Relaxed point defects in ScC3Ti6O6 (P-31m)

Each is one defect in a periodic cell, named by the atoms that it adds and removes. Nearby atoms may have rearranged, and its site needn't be the most stable one. Unless it was free, the lattice is the bulk crystal's, which may come from another functional.

One interstitial He atom (C9HeO18Sc3Ti18), relaxed in r2SCAN with the lattice free:
49
Lattice="7.7696 4.4858 0 -15.5393 0 0 -25.8988 0 7.5585" pbc="T T T"
C -12.961 1.49 0.014
C -7.783 1.49 0.014
C -2.602 1.489 0.014
C -10.372 2.985 0.014
C -5.192 2.985 0.009
C -0.012 2.985 0.02
C -7.784 4.479 0.014
C -2.602 4.482 0.014
C 2.58 4.479 0.014
Ti -16.424 1.502 1.238
Ti -11.247 1.511 1.239
Ti -6.067 1.51 1.238
Ti -13.832 2.97 1.238
Ti -8.659 2.963 1.239
Ti -3.477 2.964 1.238
Ti -11.21 4.479 1.239
Ti -6.032 4.48 1.238
Ti -0.86 4.482 1.238
O -22.341 0.011 2.378
O -19.914 1.406 2.389
O -14.733 1.379 2.378
O -9.561 1.402 2.393
O -17.351 3.078 2.378
O -12.148 3.073 2.393
O -6.968 3.066 2.389
O -9.407 4.478 2.393
O -4.234 4.482 2.389
Sc -25.932 0.006 3.794
Sc -20.711 0.006 3.794
He -15.552 2.985 3.794
Sc -7.782 4.456 3.794
O -24.302 0.011 5.209
O -26.729 1.406 5.198
O -21.543 1.402 5.195
O -16.371 1.379 5.209
O -24.135 3.066 5.198
O -18.955 3.073 5.195
O -13.752 3.078 5.209
O -21.696 4.478 5.195
O -11.331 4.482 5.198
Ti -30.218 1.502 6.349
Ti -25.036 1.51 6.349
Ti -19.857 1.511 6.348
Ti -27.626 2.964 6.349
Ti -22.445 2.963 6.348
Ti -17.272 2.97 6.349
Ti -25.071 4.48 6.349
Ti -19.893 4.479 6.348
Ti -14.704 4.482 6.349
